Relaxed structures from a DFT study of the etch step HBr(g) → Br (on 1 Ga) + H (on 1 O) (HBr splitting its H-Br bond, starting over Ga and O) on fluorinated β-Ga2O3(010), with 2.9 terminal F and 8.7 bridging F per nm²

They can include metastable forms, forms that only their symmetry keeps from distorting, and reference structures, such as a clean host or a free molecule. Many lattices were held, and may come from another functional. Learned potentials proposed many of the starting structures, and made any amorphous part.

A slab (32 F, 48 Ga and 56 O atoms), relaxed in r2SCAN+rVV10 with the first 48 atoms held:
136
Lattice="11.595 0 0 -2.9132 11.8541 0 0 0 25" pbc="T T F"
F 0.421 1.846 6.002
F 6.207 1.847 6.006
F 2.45 10.017 6.001
F 8.243 10.016 6
F 1.438 5.93 6.186
F 7.235 5.929 6.186
F 4.337 5.929 6.371
F 10.134 5.93 6.371
Ga 0.072 5.023 7.224
Ga 5.868 5.022 7.224
Ga 2.802 6.839 7.224
Ga 8.6 6.838 7.224
F 1.545 0.019 7.572
F 7.342 0.02 7.572
Ga 1.18 1.976 7.566
Ga 6.975 1.976 7.567
O 1.456 3.825 7.609
F 4.438 3.794 7.647
O 7.253 3.825 7.608
F 10.237 3.793 7.646
O 1.418 8.035 7.608
O 7.216 8.034 7.609
F -1.565 8.067 7.646
F 4.232 8.066 7.645
Ga 1.692 9.885 7.566
Ga 7.489 9.884 7.566
F 1.327 11.842 7.574
F 7.126 11.844 7.573
O 0.003 5.939 8.832
O 2.871 5.923 8.832
O 5.801 5.938 8.832
O 8.669 5.922 8.832
O 2.711 2.022 8.922
O 8.508 2.022 8.923
Ga 2.882 4.02 8.894
Ga 8.68 4.019 8.893
Ga -0.009 7.841 8.893
Ga 5.79 7.84 8.894
O 0.161 9.838 8.921
O 5.959 9.839 8.92
Ga 4.268 1.071 9.055
Ga 10.066 1.071 9.054
O 0.104 1.823 9.086
O 5.9 1.823 9.087
O 2.77 10.037 9.085
O 8.567 10.038 9.085
Ga -1.396 10.79 9.053
Ga 4.402 10.79 9.053
Ga -0.034 4.85 10.329
Ga 5.763 4.848 10.329
Ga 2.906 7.011 10.331
Ga 8.704 7.01 10.33
O 4.159 3.961 10.38
O 9.958 3.96 10.379
O -1.287 7.9 10.379
O 4.511 7.9 10.379
O 1.542 3.849 10.476
O 7.34 3.848 10.476
O 1.331 8.013 10.476
O 7.129 8.013 10.476
O 4.265 0.062 10.598
O 10.063 0.062 10.597
Ga 1.342 1.859 10.569
Ga 7.138 1.858 10.569
Ga 1.532 10.002 10.57
Ga 7.331 10.002 10.57
O -1.391 11.799 10.596
O 4.406 11.798 10.596
Ga 2.987 4.075 11.905
Ga 8.787 4.073 11.903
O 0.066 5.875 11.875
O 5.864 5.873 11.876
O 2.808 5.989 11.878
O 8.606 5.987 11.877
Ga -0.116 7.79 11.903
Ga 5.682 7.787 11.903
O 2.787 2.085 11.999
O 8.585 2.084 11.998
O 0.086 9.778 11.999
O 5.885 9.776 11.999
Ga 4.364 1.085 12.146
Ga 10.161 1.083 12.145
O 0.17 1.973 12.093
O 5.968 1.974 12.093
O 2.704 9.888 12.094
O 8.503 9.887 12.093
Ga -1.49 10.78 12.145
Ga 4.308 10.778 12.145
O 4.23 4.108 13.383
O 10.028 4.109 13.383
Ga 0.064 4.871 13.418
Ga 5.862 4.867 13.418
Ga 2.813 6.995 13.421
Ga 8.611 6.99 13.422
O -1.353 7.75 13.386
O 4.445 7.752 13.384
O 1.459 0.014 13.642
O 7.257 0.013 13.642
Ga 1.446 1.921 13.579
Ga 7.245 1.919 13.578
O 1.625 3.918 13.55
O 7.423 3.916 13.551
O 1.252 7.947 13.553
O 7.051 7.943 13.554
Ga 1.428 9.946 13.58
Ga 7.227 9.942 13.58
O 7.215 11.848 13.642
O 1.417 11.852 13.643
F -0.107 2.145 14.833
F 5.691 2.147 14.833
F 2.983 9.716 14.833
F 8.781 9.717 14.834
O 2.867 2.11 14.877
O 8.667 2.107 14.875
Ga 3.161 3.958 14.912
Ga 8.959 3.956 14.912
F 0.09 5.947 14.916
F 2.789 5.914 14.916
F 5.887 5.945 14.915
F 8.587 5.911 14.919
Ga -0.28 7.904 14.913
Ga 5.518 7.902 14.911
O 0.007 9.755 14.877
O 5.805 9.753 14.876
Ga 4.26 0.914 15.258
Ga 10.057 0.909 15.257
Ga -1.383 10.953 15.257
Ga 4.414 10.952 15.257
F 5.794 0.005 16.115
F 11.591 0.004 16.117
F 2.896 0.005 16.307
F 8.692 0.003 16.307
F 3.952 4.081 16.473
F 9.75 4.078 16.473
F -1.064 7.776 16.477
F 4.73 7.775 16.473

A slab (1 Br, 32 F, 48 Ga, 1 H and 56 O atoms), relaxed in r2SCAN+rVV10 with the first 48 atoms held:
138
Lattice="11.595 0 0 -2.9132 11.8541 0 0 0 25" pbc="T T F"
F 0.421 1.846 6.002
F 6.207 1.847 6.006
F 2.45 10.017 6.001
F 8.243 10.016 6
F 1.438 5.93 6.186
F 7.235 5.929 6.186
F 4.337 5.929 6.371
F 10.134 5.93 6.371
Ga 0.072 5.023 7.224
Ga 5.868 5.022 7.224
Ga 2.802 6.839 7.224
Ga 8.6 6.838 7.224
F 1.545 0.019 7.572
F 7.342 0.02 7.572
Ga 1.18 1.976 7.566
Ga 6.975 1.976 7.567
O 1.456 3.825 7.609
F 4.438 3.794 7.647
O 7.253 3.825 7.608
F 10.237 3.793 7.646
O 1.418 8.035 7.608
O 7.216 8.034 7.609
F -1.565 8.067 7.646
F 4.232 8.066 7.645
Ga 1.692 9.885 7.566
Ga 7.489 9.884 7.566
F 1.327 11.842 7.574
F 7.126 11.844 7.573
O 0.003 5.939 8.832
O 2.871 5.923 8.832
O 5.801 5.938 8.832
O 8.669 5.922 8.832
O 2.711 2.022 8.922
O 8.508 2.022 8.923
Ga 2.882 4.02 8.894
Ga 8.68 4.019 8.893
Ga -0.009 7.841 8.893
Ga 5.79 7.84 8.894
O 0.161 9.838 8.921
O 5.959 9.839 8.92
Ga 4.268 1.071 9.055
Ga 10.066 1.071 9.054
O 0.104 1.823 9.086
O 5.9 1.823 9.087
O 2.77 10.037 9.085
O 8.567 10.038 9.085
Ga -1.396 10.79 9.053
Ga 4.402 10.79 9.053
Ga 5.76 4.844 10.325
Ga -0.041 4.853 10.327
Ga 8.708 7.011 10.334
O 4.145 3.975 10.388
O 9.957 3.954 10.376
Ga 2.923 6.998 10.363
O -1.28 7.898 10.383
O 4.531 7.893 10.41
O 7.341 3.844 10.473
O 1.536 3.856 10.476
O 1.339 8.008 10.478
O 7.13 8.013 10.479
O 10.051 0.044 10.586
O 4.271 0.058 10.596
Ga 1.34 1.863 10.564
Ga 7.144 1.856 10.562
Ga 1.538 9.995 10.565
Ga 7.328 9.988 10.554
O -1.381 11.804 10.586
O 4.406 11.793 10.597
Ga 2.96 4.101 11.912
Ga 8.791 4.07 11.902
O 5.874 5.85 11.878
O 0.069 5.875 11.872
O 2.836 6.028 11.947
O 8.627 5.985 11.879
Ga -0.101 7.781 11.905
O 2.772 2.079 11.984
O 8.587 2.065 11.993
Ga 5.706 7.765 11.962
O 0.094 9.776 11.996
O 5.887 9.784 12.043
Ga 10.15 1.045 12.144
Ga 4.354 1.097 12.135
O 0.15 1.941 12.077
O 5.966 1.972 12.079
O 2.703 9.883 12.096
O 8.529 9.894 12.054
Ga -1.472 10.792 12.133
Ga 4.3 10.772 12.14
O 4.218 4.041 13.364
O 10.038 4.079 13.373
Ga 5.847 4.804 13.385
Ga 0.063 4.873 13.414
Ga 8.628 7.002 13.423
O -1.325 7.75 13.399
O 1.602 3.89 13.51
O 7.431 3.895 13.526
Ga 2.889 7.048 13.526
O 4.553 7.736 13.486
O 7.081 7.963 13.512
Ga 7.272 9.897 13.515
O 1.435 0.014 13.638
O 4.313 0.018 13.64
O 7.257 0.014 13.638
Ga 1.426 1.92 13.552
Ga 7.244 1.924 13.554
O 1.287 7.96 13.591
Ga 1.399 9.963 13.565
O 7.181 11.802 13.652
F -0.121 2.13 14.821
F 5.681 2.131 14.811
F 8.758 9.735 14.817
F 2.938 9.825 14.813
O 2.815 2.107 14.885
O 8.652 2.095 14.876
Ga 3.159 3.94 14.907
Ga 8.97 3.947 14.904
F 2.683 5.808 14.89
F 5.795 5.769 14.943
F 0.052 5.929 14.917
F 8.592 5.872 14.883
Ga -0.237 7.904 14.924
O -0.016 9.771 14.861
O 5.757 9.772 15.024
Ga 10.046 0.918 15.244
Ga 5.506 7.701 15.191
Ga 4.208 0.936 15.254
Ga -1.401 10.958 15.254
Ga 4.284 11.055 15.284
H 6.287 9.794 15.857
F 3.914 7.76 16.022
F 8.614 11.846 16.123
F 5.719 0.063 16.18
F 2.848 0.014 16.315
F 8.621 0.005 16.321
F 3.98 4.014 16.46
F 9.766 4.035 16.466
F -0.947 7.785 16.521
Br 7.062 7.842 16.938

A slab (1 Br, 32 F, 48 Ga, 1 H and 56 O atoms), relaxed in r2SCAN+rVV10 with the first 48 atoms held:
138
Lattice="11.595 0 0 -2.9132 11.8541 0 0 0 25" pbc="T T F"
F 0.421 1.846 6.002
F 6.207 1.847 6.006
F 2.45 10.017 6.001
F 8.243 10.016 6
F 1.438 5.93 6.186
F 7.235 5.929 6.186
F 4.337 5.929 6.371
F 10.134 5.93 6.371
Ga 0.072 5.023 7.224
Ga 5.868 5.022 7.224
Ga 2.802 6.839 7.224
Ga 8.6 6.838 7.224
F 1.545 0.019 7.572
F 7.342 0.02 7.572
Ga 1.18 1.976 7.566
Ga 6.975 1.976 7.567
O 1.456 3.825 7.609
F 4.438 3.794 7.647
O 7.253 3.825 7.608
F 10.237 3.793 7.646
O 1.418 8.035 7.608
O 7.216 8.034 7.609
F -1.565 8.067 7.646
F 4.232 8.066 7.645
Ga 1.692 9.885 7.566
Ga 7.489 9.884 7.566
F 1.327 11.842 7.574
F 7.126 11.844 7.573
O 0.003 5.939 8.832
O 2.871 5.923 8.832
O 5.801 5.938 8.832
O 8.669 5.922 8.832
O 2.711 2.022 8.922
O 8.508 2.022 8.923
Ga 2.882 4.02 8.894
Ga 8.68 4.019 8.893
Ga -0.009 7.841 8.893
Ga 5.79 7.84 8.894
O 0.161 9.838 8.921
O 5.959 9.839 8.92
Ga 4.268 1.071 9.055
Ga 10.066 1.071 9.054
O 0.104 1.823 9.086
O 5.9 1.823 9.087
O 2.77 10.037 9.085
O 8.567 10.038 9.085
Ga -1.396 10.79 9.053
Ga 4.402 10.79 9.053
Ga -0.037 4.848 10.327
Ga 5.764 4.851 10.331
Ga 2.911 7.003 10.343
Ga 8.702 7.018 10.318
O 4.155 3.971 10.385
O 9.96 3.95 10.377
O -1.286 7.904 10.374
O 4.515 7.893 10.389
O 7.339 3.844 10.476
O 1.541 3.853 10.48
O 1.333 8.012 10.474
O 7.127 8.012 10.476
O 4.264 0.062 10.598
O 10.06 0.059 10.594
Ga 1.341 1.861 10.57
Ga 7.134 1.858 10.569
Ga 1.536 10.004 10.569
Ga 7.326 9.998 10.567
O -1.389 11.8 10.595
O 4.403 11.799 10.596
Ga 2.982 4.088 11.911
Ga 8.788 4.065 11.901
O 0.062 5.874 11.874
O 5.872 5.868 11.88
O 2.808 6.004 11.906
O 8.617 5.977 11.853
Ga -0.102 7.789 11.887
Ga 5.675 7.783 11.931
O 2.782 2.09 12.001
O 8.58 2.08 12.002
O 0.087 9.779 12.005
O 5.88 9.778 11.995
Ga 4.357 1.086 12.146
Ga 10.156 1.077 12.143
O 0.165 1.967 12.092
O 5.962 1.972 12.094
O 2.703 9.883 12.093
O 8.499 9.888 12.089
Ga -1.496 10.778 12.14
Ga 4.305 10.778 12.145
O 4.222 4.105 13.389
O 10.029 4.1 13.387
Ga 0.058 4.877 13.42
Ga 5.853 4.871 13.424
Ga 8.608 7.003 13.372
O 4.492 7.731 13.436
O -1.356 7.765 13.353
Ga 2.848 7.017 13.462
O 7.057 7.945 13.533
O 1.459 0.012 13.639
O 7.248 0.011 13.643
Ga 1.436 1.921 13.578
Ga 7.237 1.916 13.58
O 1.608 3.912 13.556
O 7.416 3.912 13.553
O 1.256 7.943 13.559
Ga 1.419 9.944 13.579
Ga 7.21 9.932 13.572
O 1.399 11.849 13.643
O 7.211 11.841 13.639
F -0.118 2.131 14.845
F 5.682 2.146 14.834
F 2.948 9.734 14.818
F 8.788 9.716 14.819
O 2.856 2.106 14.881
O 8.661 2.103 14.881
Ga 3.152 3.955 14.916
Ga 8.94 3.952 14.905
F 2.731 5.885 14.92
F 5.868 5.912 14.944
F 8.603 5.917 14.863
F 0.049 5.968 14.928
Ga -0.298 7.905 14.876
O 0.002 9.739 14.911
O 5.794 9.752 14.871
Ga 5.583 7.888 15.021
Ga 4.253 0.913 15.256
Ga 10.041 0.892 15.255
Ga 4.397 10.931 15.25
Ga -1.391 10.959 15.253
F 5.782 0.004 16.118
F 8.668 11.842 16.123
F 2.885 0.003 16.308
F 4.356 7.825 16.31
F 5.763 11.849 16.308
F -1.263 7.769 16.387
F 3.933 4.071 16.485
F 9.66 4.138 16.496
H 8.699 7.706 16.693
Br 7.304 7.755 17.145

A slab (1 Br, 32 F, 48 Ga, 1 H and 56 O atoms), relaxed in r2SCAN+rVV10 with the first 48 atoms held:
138
Lattice="11.595 0 0 -2.9132 11.8541 0 0 0 25" pbc="T T F"
F 0.421 1.846 6.002
F 6.207 1.847 6.006
F 2.45 10.017 6.001
F 8.243 10.016 6
F 1.438 5.93 6.186
F 7.235 5.929 6.186
F 4.337 5.929 6.371
F 10.134 5.93 6.371
Ga 0.072 5.023 7.224
Ga 5.868 5.022 7.224
Ga 2.802 6.839 7.224
Ga 8.6 6.838 7.224
F 1.545 0.019 7.572
F 7.342 0.02 7.572
Ga 1.18 1.976 7.566
Ga 6.975 1.976 7.567
O 1.456 3.825 7.609
F 4.438 3.794 7.647
O 7.253 3.825 7.608
F 10.237 3.793 7.646
O 1.418 8.035 7.608
O 7.216 8.034 7.609
F -1.565 8.067 7.646
F 4.232 8.066 7.645
Ga 1.692 9.885 7.566
Ga 7.489 9.884 7.566
F 1.327 11.842 7.574
F 7.126 11.844 7.573
O 0.003 5.939 8.832
O 2.871 5.923 8.832
O 5.801 5.938 8.832
O 8.669 5.922 8.832
O 2.711 2.022 8.922
O 8.508 2.022 8.923
Ga 2.882 4.02 8.894
Ga 8.68 4.019 8.893
Ga -0.009 7.841 8.893
Ga 5.79 7.84 8.894
O 0.161 9.838 8.921
O 5.959 9.839 8.92
Ga 4.268 1.071 9.055
Ga 10.066 1.071 9.054
O 0.104 1.823 9.086
O 5.9 1.823 9.087
O 2.77 10.037 9.085
O 8.567 10.038 9.085
Ga -1.396 10.79 9.053
Ga 4.402 10.79 9.053
Ga -0.035 4.848 10.328
Ga 5.765 4.849 10.331
Ga 2.91 7.007 10.337
Ga 8.705 7.014 10.325
O 4.157 3.966 10.383
O 9.959 3.955 10.377
O -1.285 7.902 10.378
O 4.514 7.895 10.386
O 7.341 3.846 10.477
O 1.542 3.85 10.478
O 1.333 8.012 10.475
O 7.128 8.012 10.477
O 4.265 0.062 10.598
O 10.061 0.06 10.596
Ga 1.341 1.859 10.57
Ga 7.138 1.857 10.57
Ga 1.534 10.003 10.568
Ga 7.328 9.999 10.57
O -1.39 11.799 10.596
O 4.404 11.798 10.596
Ga 2.986 4.082 11.908
Ga 8.789 4.069 11.901
O 0.066 5.873 11.874
O 5.871 5.868 11.879
O 2.812 5.998 11.895
O 8.616 5.982 11.867
Ga -0.105 7.787 11.898
Ga 5.679 7.783 11.921
O 2.785 2.087 12
O 8.584 2.081 12.001
O 0.088 9.778 12.001
O 5.883 9.776 12
Ga 4.361 1.086 12.145
Ga 10.16 1.077 12.146
O 0.169 1.966 12.095
O 5.966 1.973 12.095
O 2.705 9.883 12.092
O 8.501 9.887 12.093
Ga -1.492 10.777 12.144
Ga 4.306 10.775 12.144
O 4.229 4.103 13.388
O 10.034 4.096 13.381
Ga 0.065 4.871 13.417
Ga 5.859 4.868 13.422
Ga 2.837 7.009 13.446
Ga 8.617 7.001 13.398
O 4.479 7.736 13.42
O -1.347 7.76 13.373
O 7.056 7.941 13.541
O 1.459 0.011 13.643
O 7.253 0.011 13.641
Ga 1.444 1.918 13.58
Ga 7.243 1.917 13.58
O 1.618 3.91 13.552
O 7.421 3.913 13.556
O 1.257 7.943 13.558
Ga 1.422 9.942 13.577
Ga 7.217 9.933 13.578
O 1.409 11.849 13.641
O 7.21 11.84 13.643
F -0.112 2.133 14.842
F 5.688 2.143 14.838
F 2.961 9.731 14.821
F 8.783 9.713 14.826
O 2.864 2.107 14.884
O 8.665 2.101 14.881
Ga 8.958 3.95 14.905
Ga 3.157 3.956 14.914
F 0.069 5.949 14.921
F 2.751 5.891 14.915
F 5.862 5.919 14.94
F 8.604 5.906 14.882
Ga -0.285 7.902 14.905
O 0.007 9.749 14.89
O 5.796 9.748 14.882
Ga 5.567 7.888 14.982
Ga 4.402 10.939 15.249
Ga 4.256 0.907 15.256
Ga 10.05 0.896 15.258
Ga -1.387 10.949 15.255
F 5.788 0.002 16.122
F 8.671 11.844 16.124
F 2.889 0.002 16.31
F 4.398 7.803 16.335
F 5.768 11.849 16.31
F -1.15 7.779 16.439
F 3.938 4.088 16.484
F 9.706 4.1 16.487
Br 7.368 7.718 17.153
H 6.036 7.659 17.683

A slab (1 Br, 32 F, 48 Ga, 1 H and 56 O atoms), relaxed in r2SCAN+rVV10 with the first 48 atoms held:
138
Lattice="11.595 0 0 -2.9132 11.8541 0 0 0 25" pbc="T T F"
F 0.421 1.846 6.002
F 6.207 1.847 6.006
F 2.45 10.017 6.001
F 8.243 10.016 6
F 1.438 5.93 6.186
F 7.235 5.929 6.186
F 4.337 5.929 6.371
F 10.134 5.93 6.371
Ga 0.072 5.023 7.224
Ga 5.868 5.022 7.224
Ga 2.802 6.839 7.224
Ga 8.6 6.838 7.224
F 1.545 0.019 7.572
F 7.342 0.02 7.572
Ga 1.18 1.976 7.566
Ga 6.975 1.976 7.567
O 1.456 3.825 7.609
F 4.438 3.794 7.647
O 7.253 3.825 7.608
F 10.237 3.793 7.646
O 1.418 8.035 7.608
O 7.216 8.034 7.609
F -1.565 8.067 7.646
F 4.232 8.066 7.645
Ga 1.692 9.885 7.566
Ga 7.489 9.884 7.566
F 1.327 11.842 7.574
F 7.126 11.844 7.573
O 0.003 5.939 8.832
O 2.871 5.923 8.832
O 5.801 5.938 8.832
O 8.669 5.922 8.832
O 2.711 2.022 8.922
O 8.508 2.022 8.923
Ga 2.882 4.02 8.894
Ga 8.68 4.019 8.893
Ga -0.009 7.841 8.893
Ga 5.79 7.84 8.894
O 0.161 9.838 8.921
O 5.959 9.839 8.92
Ga 4.268 1.071 9.055
Ga 10.066 1.071 9.054
O 0.104 1.823 9.086
O 5.9 1.823 9.087
O 2.77 10.037 9.085
O 8.567 10.038 9.085
Ga -1.396 10.79 9.053
Ga 4.402 10.79 9.053
Ga -0.037 4.842 10.323
Ga 5.759 4.845 10.334
Ga 2.91 7.015 10.325
Ga 8.725 7.014 10.326
O 4.15 3.958 10.404
O 9.953 3.96 10.38
O -1.278 7.922 10.378
O 4.522 7.892 10.385
O 1.548 3.847 10.477
O 7.334 3.843 10.469
O 1.346 8.034 10.477
O 7.134 7.993 10.469
O 10.064 0.048 10.584
O 4.263 0.094 10.637
Ga 1.351 1.864 10.553
Ga 7.124 1.851 10.569
Ga 1.532 10.03 10.58
Ga 7.33 9.99 10.562
O -1.389 11.812 10.585
O 4.413 11.794 10.593
O 0.066 5.904 11.839
Ga 2.979 4.086 11.93
Ga 8.767 4.074 11.9
O 5.824 5.822 11.912
O 2.827 6.004 11.885
O 8.601 5.985 11.861
Ga -0.094 7.823 11.905
Ga 5.718 7.755 11.899
O 0.139 1.982 12.045
O 8.585 2.077 11.981
O 0.096 9.814 12.009
O 5.91 9.764 11.984
Ga 10.145 1.062 12.128
O 5.967 1.965 12.095
O 2.786 2.084 12.063
O 2.688 9.949 12.115
O 8.521 9.868 12.072
Ga -1.489 10.787 12.128
Ga 4.333 10.76 12.137
Ga 4.372 1.064 12.247
O 10.01 4.132 13.381
Ga 5.817 4.787 13.448
Ga 0.017 4.935 13.39
Ga 8.63 6.965 13.418
Ga 2.838 7.102 13.369
O -1.335 7.726 13.383
O 4.49 7.798 13.364
Ga 1.371 1.92 13.508
O 7.426 3.91 13.53
O 1.565 3.952 13.473
O 4.142 4.087 13.53
O 7.073 7.916 13.53
O 1.252 7.982 13.516
O 1.462 0.023 13.618
Ga 7.288 1.881 13.557
Ga 7.259 9.927 13.559
Ga 1.449 10.015 13.637
O 4.408 11.83 13.632
O 7.253 11.839 13.624
O 4.35 0.085 13.842
F 5.801 2.148 14.749
O 8.704 2.093 14.846
F -0.091 2.166 14.81
F 3.028 9.667 14.784
F 8.804 9.706 14.812
Ga 8.943 3.946 14.914
Ga 2.871 4.139 14.926
F 5.874 5.903 14.92
F 8.575 5.906 14.922
F 0.158 5.967 14.904
F 2.912 6.085 14.904
Ga -0.263 7.906 14.911
Ga 5.567 7.87 14.9
O 0.025 9.748 14.885
O 5.887 9.714 14.882
O 2.719 2.152 14.963
Ga 10.086 0.901 15.248
Ga -1.377 10.941 15.233
Ga 4.517 10.897 15.248
Ga 4.466 0.956 15.566
H 2.282 2.057 15.833
F 0.006 0.021 16.092
F 3.13 11.713 16.179
F 2.753 0.015 16.303
F 5.89 11.828 16.299
F -1.106 7.762 16.441
F 9.706 4.077 16.484
F 2.12 4.214 16.503
F 4.828 7.756 16.485
Br 4.539 2.225 17.497

A slab (1 Br, 32 F, 48 Ga, 1 H and 56 O atoms), relaxed in r2SCAN+rVV10 with the first 48 atoms held:
138
Lattice="11.595 0 0 -2.9132 11.8541 0 0 0 25" pbc="T T F"
F 0.421 1.846 6.002
F 6.207 1.847 6.006
F 2.45 10.017 6.001
F 8.243 10.016 6
F 1.438 5.93 6.186
F 7.235 5.929 6.186
F 4.337 5.929 6.371
F 10.134 5.93 6.371
Ga 0.072 5.023 7.224
Ga 5.868 5.022 7.224
Ga 2.802 6.839 7.224
Ga 8.6 6.838 7.224
F 1.545 0.019 7.572
F 7.342 0.02 7.572
Ga 1.18 1.976 7.566
Ga 6.975 1.976 7.567
O 1.456 3.825 7.609
F 4.438 3.794 7.647
O 7.253 3.825 7.608
F 10.237 3.793 7.646
O 1.418 8.035 7.608
O 7.216 8.034 7.609
F -1.565 8.067 7.646
F 4.232 8.066 7.645
Ga 1.692 9.885 7.566
Ga 7.489 9.884 7.566
F 1.327 11.842 7.574
F 7.126 11.844 7.573
O 0.003 5.939 8.832
O 2.871 5.923 8.832
O 5.801 5.938 8.832
O 8.669 5.922 8.832
O 2.711 2.022 8.922
O 8.508 2.022 8.923
Ga 2.882 4.02 8.894
Ga 8.68 4.019 8.893
Ga -0.009 7.841 8.893
Ga 5.79 7.84 8.894
O 0.161 9.838 8.921
O 5.959 9.839 8.92
Ga 4.268 1.071 9.055
Ga 10.066 1.071 9.054
O 0.104 1.823 9.086
O 5.9 1.823 9.087
O 2.77 10.037 9.085
O 8.567 10.038 9.085
Ga -1.396 10.79 9.053
Ga 4.402 10.79 9.053
Ga 5.746 4.842 10.323
Ga -0.037 4.85 10.328
Ga 2.908 7.017 10.326
Ga 8.713 7.015 10.334
O 4.15 3.941 10.377
O 9.95 3.969 10.385
O -1.275 7.91 10.404
O 4.515 7.896 10.379
O 1.527 3.83 10.478
O 7.337 3.863 10.47
O 1.329 8.022 10.482
O 7.133 8.01 10.464
O 4.267 0.057 10.599
O 10.057 0.061 10.591
Ga 1.346 1.83 10.575
Ga 7.138 1.869 10.565
Ga 1.527 10.005 10.559
Ga 7.34 10.003 10.56
O -1.389 11.765 10.632
O 4.407 11.812 10.58
O 2.8 5.962 11.847
Ga 2.969 4.041 11.903
Ga 8.759 4.101 11.901
O 0.047 5.872 11.882
O 5.87 5.864 11.86
O 8.652 6.033 11.909
Ga -0.101 7.791 11.932
Ga 5.702 7.772 11.898
O 2.78 2.046 11.994
O 8.569 2.094 11.983
O 5.881 9.776 11.973
Ga 10.14 1.09 12.135
O 0.189 1.905 12.111
O 5.958 1.985 12.086
O 0.097 9.788 12.074
O 2.732 9.894 12.056
O 8.5 9.879 12.08
Ga 4.326 10.8 12.125
Ga 4.366 1.076 12.157
Ga -1.503 10.782 12.231
O 4.212 4.132 13.378
O 9.998 4.058 13.364
Ga 0.044 4.781 13.369
Ga 5.848 4.881 13.416
Ga 2.844 6.936 13.399
Ga 8.65 7.07 13.443
O 4.453 7.723 13.374
O 1.618 3.881 13.509
O 7.413 3.941 13.531
O -1.278 7.792 13.521
O 1.303 7.929 13.505
O 7.032 7.928 13.512
Ga 1.516 9.968 13.536
Ga 7.171 9.963 13.535
O 7.26 0.015 13.62
O 10.084 0.016 13.628
Ga 1.433 1.834 13.614
Ga 7.236 1.924 13.562
O 4.357 0.012 13.676
O -1.479 11.759 13.826
F 8.642 9.667 14.72
O 2.866 2.096 14.82
F -0.126 2.158 14.81
F 5.703 2.187 14.831
F 2.977 9.704 14.811
O 5.786 9.738 14.846
O 8.61 2.137 14.881
Ga 3.122 3.942 14.895
Ga 8.923 3.983 14.901
F -0.012 5.809 14.894
F 2.722 5.89 14.908
F 5.897 5.941 14.923
F 8.61 5.955 14.917
Ga -0.035 7.76 14.933
Ga 5.518 7.893 14.908
O 0.151 9.758 14.977
Ga 9.985 0.95 15.245
Ga 4.444 10.951 15.249
Ga 4.316 0.973 15.297
Ga -1.656 10.862 15.519
H 0.555 9.814 15.868
F 5.972 0.009 16.107
F 11.356 0.075 16.187
F 8.682 0.005 16.3
F 3.94 4.045 16.444
F 9.682 4.105 16.476
F 4.712 7.765 16.458
F 0.512 7.711 16.588
F -1.65 9.705 16.864
Br 3.092 0.167 17.134
